Relaxed structures: Im-3m Ir3Ge7(110) on Fm-3m Cu(110)

1 cell of Ir3Ge7(110) on 6 of Cu(110), with [1-11] along [1-1-4]; the film is strained by +0.8% and +0.8% in the plane and −0.4% along its normal. The learned potential PET-MAD placed the film on the substrate, for up to three pairs of terminations. DFT then relaxed up to 6 Å on each side of the interface, with the rest of the substrate held and the rest of the film rigid, and the same atoms of each slab alone.

The interface (60 Cu, 28 Ge and 12 Ir atoms), relaxed in r2SCAN+rVV10:
100
Lattice="2.5239 7.1388 0 -7.5718 0 0 0 0 38.4" pbc="T T F"
Cu -6.306 1.783 7.065
Cu -3.782 1.783 7.065
Cu -1.258 1.783 7.065
Cu -3.782 5.352 7.065
Cu -1.258 5.352 7.065
Cu 1.266 5.352 7.065
Cu -5.044 3.568 8.2
Cu -2.52 3.568 8.2
Cu 0.004 3.568 8.2
Cu -5.044 7.137 8.2
Cu -2.52 7.137 8.2
Cu 0.004 7.137 8.2
Cu -6.305 1.785 9.497
Cu -3.781 1.785 9.497
Cu -1.257 1.785 9.497
Cu -3.781 5.354 9.497
Cu -1.257 5.354 9.497
Cu 1.267 5.354 9.497
Cu -7.57 0 10.732
Cu -5.047 0 10.732
Cu -2.523 0 10.732
Cu -5.046 3.569 10.732
Cu -2.523 3.569 10.732
Cu 0.001 3.569 10.732
Cu -6.31 1.785 11.971
Cu -3.786 1.785 11.971
Cu -1.262 1.785 11.971
Cu -3.786 5.354 11.971
Cu -1.262 5.354 11.971
Cu 1.262 5.354 11.971
Cu -2.526 0 13.222
Cu -5.05 3.569 13.235
Cu -2.524 3.566 13.244
Cu -0.003 3.572 13.244
Cu -5.048 0 13.252
Cu -0.004 0 13.251
Cu -6.321 1.786 14.505
Cu -3.788 1.793 14.504
Cu -1.264 1.789 14.515
Cu -1.267 5.35 14.515
Cu 1.257 5.345 14.503
Cu -3.781 5.353 14.505
Cu -2.529 0 15.688
Cu -5.054 3.569 15.732
Cu -5.054 0.021 15.762
Cu -2.513 3.568 15.771
Cu -0.023 3.569 15.771
Cu -5.051 7.118 15.761
Cu -6.357 1.852 17.037
Cu -3.806 1.883 17.031
Cu -3.754 5.287 17.037
Cu 1.266 5.256 17.03
Cu -1.25 1.815 17.077
Cu -1.289 5.323 17.076
Cu -2.533 -0.001 18.064
Cu -5.133 0.12 18.196
Cu -4.98 7.017 18.195
Cu -0.017 3.54 18.426
Cu -5.057 3.571 18.357
Cu -2.524 3.599 18.426
Ge -3.615 1.573 19.585
Ge 1.074 5.564 19.585
Ir -1.142 1.292 19.826
Ir -1.4 5.844 19.826
Ge -6.32 -0.001 20.494
Ge -1.271 3.568 20.696
Ir 0.708 2.269 21.712
Ir -3.252 4.866 21.71
Ge -4.317 2.47 21.759
Ge -5.799 4.665 21.759
Ge -1.337 0.834 22.203
Ge -1.206 6.301 22.202
Ge -5.911 1.168 23.741
Ir -3.357 1.162 23.722
Ge -2.523 3.571 23.731
Ge -0.02 3.564 23.733
Ge -4.206 5.965 23.741
Ir 0.812 5.973 23.724
Ge -1.271 0.893 25.24
Ge -1.272 6.245 25.242
Ge -4.217 2.381 25.758
Ir 0.809 2.353 25.795
Ir -3.351 4.78 25.793
Ge 1.668 4.758 25.764
Ge -6.322 0 26.893
Ge -1.273 3.568 26.894
Ir -0.841 1.203 27.701
Ir -1.71 5.937 27.703
Ge -3.36 1.164 27.767
Ge 0.813 5.976 27.772
Ge -6.36 2.647 28.376
Ge -3.761 4.482 28.369
Ir -4.227 2.393 29.688
Ir -5.887 4.745 29.687
Ge -1.733 2.288 29.946
Ge -0.817 4.822 29.934
Ge -2.453 7.137 29.936
Ge 2.424 7.131 29.942
Ge -6.149 2.784 31.411
Ge -3.879 4.41 31.373

The strained slab of Im-3m Ir3Ge7(110) alone (28 Ge and 12 Ir atoms), relaxed in r2SCAN+rVV10:
40
Lattice="2.5239 7.1388 0 -7.5718 0 0 0 0 25.6" pbc="T T F"
Ge -3.313 1.094 6.925
Ge 0.764 6.036 6.91
Ir -0.934 1.131 7.243
Ir -1.617 6.002 7.244
Ge -6.322 -0.001 7.75
Ge -1.273 3.567 7.753
Ge -4.28 2.463 8.904
Ge -5.844 4.674 8.901
Ir 0.762 2.33 9.003
Ir -3.313 4.804 9.004
Ge -1.269 0.894 9.572
Ge -1.281 6.239 9.574
Ge -5.883 1.191 11.001
Ir -3.353 1.154 10.993
Ge -2.547 3.553 11.002
Ge 0.001 3.583 11.002
Ge -4.241 5.941 11.001
Ir 0.802 5.982 10.996
Ge -1.274 0.893 12.518
Ge -1.276 6.245 12.52
Ge -4.22 2.381 13.036
Ge 1.664 4.758 13.042
Ir 0.806 2.353 13.073
Ir -3.354 4.78 13.071
Ge -6.325 0 14.171
Ge -1.277 3.568 14.172
Ge -3.364 1.164 15.045
Ir -0.844 1.203 14.979
Ir -1.713 5.937 14.981
Ge 0.809 5.976 15.05
Ge -3.764 4.482 15.647
Ge -6.363 2.647 15.654
Ir -4.231 2.393 16.966
Ir -5.891 4.745 16.965
Ge -1.736 2.288 17.224
Ge -0.82 4.822 17.212
Ge -2.456 7.137 17.214
Ge 2.421 7.131 17.22
Ge -6.152 2.784 18.689
Ge -3.883 4.41 18.651

The interface (60 Cu, 28 Ge and 12 Ir atoms), relaxed in r2SCAN+rVV10:
100
Lattice="2.5239 7.1388 0 -7.5718 0 0 0 0 38.4" pbc="T T F"
Cu -6.306 1.783 7.134
Cu -3.782 1.783 7.134
Cu -1.258 1.783 7.134
Cu -3.782 5.352 7.134
Cu -1.258 5.352 7.134
Cu 1.266 5.352 7.134
Cu -5.044 3.568 8.269
Cu -2.52 3.568 8.269
Cu 0.004 3.568 8.269
Cu -5.044 7.137 8.269
Cu -2.52 7.137 8.269
Cu 0.004 7.137 8.269
Cu -6.305 1.785 9.566
Cu -3.781 1.785 9.566
Cu -1.257 1.785 9.566
Cu -3.781 5.354 9.566
Cu -1.257 5.354 9.566
Cu 1.267 5.354 9.566
Cu -7.57 0 10.801
Cu -5.047 0 10.801
Cu -2.523 0 10.801
Cu -5.046 3.569 10.801
Cu -2.523 3.569 10.801
Cu 0.001 3.569 10.801
Cu -6.31 1.785 12.04
Cu -3.786 1.785 12.04
Cu -1.262 1.785 12.04
Cu -3.786 5.354 12.04
Cu -1.262 5.354 12.04
Cu 1.262 5.354 12.04
Cu -5.05 0.002 13.326
Cu -0.001 0.007 13.311
Cu -5.042 3.57 13.306
Cu -2.526 3.567 13.326
Cu -0.002 3.562 13.311
Cu -0.01 7.137 13.305
Cu 1.259 5.353 14.534
Cu -6.302 1.783 14.581
Cu -3.789 1.785 14.575
Cu -1.277 1.785 14.579
Cu -1.27 5.34 14.571
Cu -3.785 5.367 14.571
Cu -2.532 0.008 15.789
Cu 0.004 0.039 15.82
Cu -0.015 3.527 15.819
Cu -5.05 3.56 15.793
Cu -5.024 0.005 15.873
Cu -2.558 3.563 15.871
Cu 1.254 5.352 16.988
Cu -3.794 1.786 17.124
Cu -1.312 1.803 17.15
Cu -1.299 5.303 17.085
Cu -3.763 5.404 17.085
Cu -6.274 1.762 17.155
Cu -4.906 3.627 18.217
Cu -0.157 7.084 18.208
Cu 0.04 3.569 18.277
Cu 2.462 7.129 18.279
Cu -2.473 3.63 18.502
Cu -2.592 7.077 18.505
Ge 1.246 5.345 19.439
Ir -1.66 0.45 20.449
Ge -6.65 0.703 20.375
Ge -0.957 2.839 20.368
Ir -5.945 3.092 20.445
Ge -3.68 4.322 20.65
Ge -1.404 6.358 20.654
Ge -5.061 1.787 22.354
Ge -2.544 1.757 22.356
Ir -1.742 4.203 22.376
Ge 0.763 4.184 22.44
Ir -3.344 6.478 22.377
Ge 1.722 6.491 22.444
Ge -3.814 4.437 23.866
Ge -1.273 6.242 23.868
Ge -6.746 0.595 24.414
Ir -1.733 0.573 24.442
Ge -0.865 2.949 24.419
Ir -5.876 2.967 24.442
Ge -3.801 1.772 25.418
Ge 1.246 5.341 25.419
Ir -4.266 4.128 26.389
Ge -1.697 4.177 26.428
Ge -3.391 6.504 26.42
Ir -0.821 6.548 26.387
Ge -1.303 0.851 26.994
Ge -6.305 2.686 26.995
Ir -6.782 0.622 28.368
Ge -4.288 0.604 28.434
Ge -3.332 2.904 28.429
Ir -0.834 2.924 28.374
Ge -5.061 5.328 28.549
Ge -0.004 5.353 28.547
Ge -6.54 2.629 30.195
Ge -1.021 0.913 30.261
Ir -4.174 3.943 30.424
Ir -0.93 6.702 30.425
Ge -1.644 4.273 30.522
Ge -3.497 6.419 30.584
Ge -3.798 1.755 31.327

The strained slab of Im-3m Ir3Ge7(110) alone (28 Ge and 12 Ir atoms), relaxed in r2SCAN+rVV10:
40
Lattice="2.5239 7.1388 0 -7.5718 0 0 0 0 25.6" pbc="T T F"
Ge 1.233 5.338 6.815
Ge -6.707 0.73 7.664
Ge -0.929 2.812 7.66
Ir -1.704 0.345 7.766
Ir -5.929 3.193 7.769
Ge -3.811 4.354 8.309
Ge -1.293 6.327 8.302
Ge -2.544 1.745 9.689
Ge -5.082 1.792 9.687
Ir -1.751 4.191 9.771
Ge 0.749 4.186 9.796
Ir -3.349 6.485 9.767
Ge 1.72 6.491 9.793
Ge -3.809 4.427 11.262
Ge -1.29 6.248 11.261
Ge -6.759 0.598 11.8
Ir -1.742 0.568 11.804
Ge -0.867 2.942 11.806
Ir -5.882 2.969 11.804
Ge -3.809 1.77 12.794
Ge 1.238 5.339 12.795
Ir -4.274 4.126 13.764
Ge -1.705 4.175 13.804
Ge -3.398 6.502 13.796
Ir -0.829 6.546 13.762
Ge -1.311 0.849 14.37
Ge -6.312 2.684 14.371
Ir -6.789 0.62 15.744
Ir -0.842 2.922 15.75
Ge -4.295 0.602 15.809
Ge -3.339 2.903 15.804
Ge -5.068 5.327 15.925
Ge -0.012 5.351 15.923
Ge -1.029 0.911 17.636
Ge -6.548 2.627 17.571
Ir -4.181 3.941 17.8
Ir -0.937 6.7 17.801
Ge -1.651 4.271 17.897
Ge -3.505 6.417 17.96
Ge -3.806 1.753 18.703

The interface (60 Cu, 28 Ge and 12 Ir atoms), relaxed in r2SCAN+rVV10:
100
Lattice="2.5239 7.1388 0 -7.5718 0 0 0 0 38.4" pbc="T T F"
Cu -6.306 1.783 7.308
Cu -3.782 1.783 7.308
Cu -1.258 1.783 7.308
Cu -3.782 5.352 7.308
Cu -1.258 5.352 7.308
Cu 1.266 5.352 7.308
Cu -5.044 3.568 8.443
Cu -2.52 3.568 8.443
Cu 0.004 3.568 8.443
Cu -5.044 7.137 8.443
Cu -2.52 7.137 8.443
Cu 0.004 7.137 8.443
Cu -6.305 1.785 9.74
Cu -3.781 1.785 9.74
Cu -1.257 1.785 9.74
Cu -3.781 5.354 9.74
Cu -1.257 5.354 9.74
Cu 1.267 5.354 9.74
Cu -7.57 0 10.975
Cu -5.047 0 10.975
Cu -2.523 0 10.975
Cu -5.046 3.569 10.975
Cu -2.523 3.569 10.975
Cu 0.001 3.569 10.975
Cu -6.31 1.785 12.213
Cu -3.786 1.785 12.213
Cu -1.262 1.785 12.213
Cu -3.786 5.354 12.213
Cu -1.262 5.354 12.213
Cu 1.262 5.354 12.213
Cu -5.053 0.005 13.5
Cu -2.524 0.002 13.482
Cu 0.002 0.014 13.498
Cu -5.055 3.558 13.498
Cu -2.531 3.57 13.484
Cu -0.001 3.566 13.5
Cu -3.788 1.775 14.728
Cu -1.271 1.799 14.726
Cu -3.798 5.356 14.717
Cu -1.269 5.355 14.723
Cu 1.262 5.356 14.714
Cu -6.315 1.789 14.782
Cu -5.066 0.018 16.045
Cu 0.009 0.04 16.018
Cu -5.073 3.538 16.021
Cu -2.539 3.587 16.002
Cu -0.004 3.56 16.048
Cu -0.006 7.124 15.997
Cu -3.782 1.808 17.196
Cu -1.301 1.76 17.191
Cu -3.851 5.366 17.172
Cu -1.274 5.361 17.194
Cu 1.312 5.355 17.165
Cu -6.326 1.795 17.405
Cu -4.959 3.627 18.596
Cu -2.551 3.897 18.613
Cu 0.011 6.815 18.615
Cu 2.415 7.101 18.592
Cu 0.223 4.057 18.789
Cu -2.763 6.724 18.759
Ge -3.953 1.344 19.483
Ge -1.073 2.256 19.467
Ge -6.707 0.548 20.804
Ge -5.951 3.077 20.809
Ge -2.554 5.324 20.85
Ge -0.023 5.453 20.865
Ir -1.749 0.637 21.094
Ir -3.355 3.006 21.094
Ge -3.812 0.913 22.465
Ge -1.291 2.729 22.461
Ge -4.257 4.221 23.015
Ir 0.791 4.178 22.966
Ir -3.368 6.598 22.968
Ge 1.678 6.56 23.017
Ge -6.339 1.819 23.93
Ge -1.291 5.388 23.952
Ir -4.276 0.602 24.939
Ir -0.829 3.038 24.938
Ge -1.721 0.647 25.007
Ge -3.384 2.994 25.005
Ge 1.232 4.496 25.498
Ge -3.815 6.282 25.494
Ge -5.071 1.841 27.049
Ge -0.025 1.803 27.05
Ir -4.271 4.25 26.988
Ge -1.731 4.202 27.049
Ir 1.688 6.535 26.992
Ge -0.853 6.568 27.049
Ge 1.248 4.497 28.487
Ge -3.822 6.274 28.487
Ir -4.296 0.588 29.015
Ir -0.805 3.061 29.016
Ge -1.769 0.717 29.167
Ge -3.334 2.929 29.188
Ge -6.332 1.822 30.293
Ge -1.288 5.393 30.294
Ir 0.891 4.252 30.814
Ir -3.469 6.528 30.812
Ge -4.286 4.274 31.13
Ge 1.706 6.505 31.097

The strained slab of Im-3m Ir3Ge7(110) alone (28 Ge and 12 Ir atoms), relaxed in r2SCAN+rVV10:
40
Lattice="2.5239 7.1388 0 -7.5718 0 0 0 0 25.6" pbc="T T F"
Ge -3.55 1.132 7.027
Ge -1.237 2.775 7.36
Ge -6.862 0.372 8.412
Ge -2.849 5.406 8.411
Ir -1.735 0.689 8.748
Ge -5.8 2.707 8.732
Ir -3.366 2.995 8.747
Ge -0.293 5.628 8.732
Ge -3.844 0.928 10.127
Ge -1.276 2.743 10.11
Ir 0.787 4.202 10.592
Ge -4.252 4.257 10.684
Ir -3.378 6.611 10.695
Ge 1.682 6.573 10.687
Ge -6.356 1.829 11.608
Ge -1.307 5.398 11.607
Ir -4.272 0.625 12.614
Ir -0.834 3.056 12.587
Ge -1.733 0.658 12.673
Ge -3.395 3.009 12.67
Ge 1.216 4.506 13.169
Ge -3.831 6.292 13.165
Ge -0.041 1.812 14.721
Ge -5.086 1.85 14.72
Ge -1.747 4.212 14.719
Ir -4.286 4.259 14.658
Ir 1.673 6.545 14.662
Ge -0.869 6.578 14.72
Ge 1.232 4.507 16.157
Ge -3.838 6.284 16.158
Ir -4.312 0.598 16.685
Ir -0.821 3.07 16.687
Ge -1.785 0.727 16.837
Ge -3.35 2.939 16.858
Ge -6.347 1.831 17.964
Ge -1.304 5.403 17.964
Ir 0.876 4.262 18.485
Ir -3.485 6.538 18.483
Ge -4.302 4.284 18.8
Ge 1.69 6.515 18.768
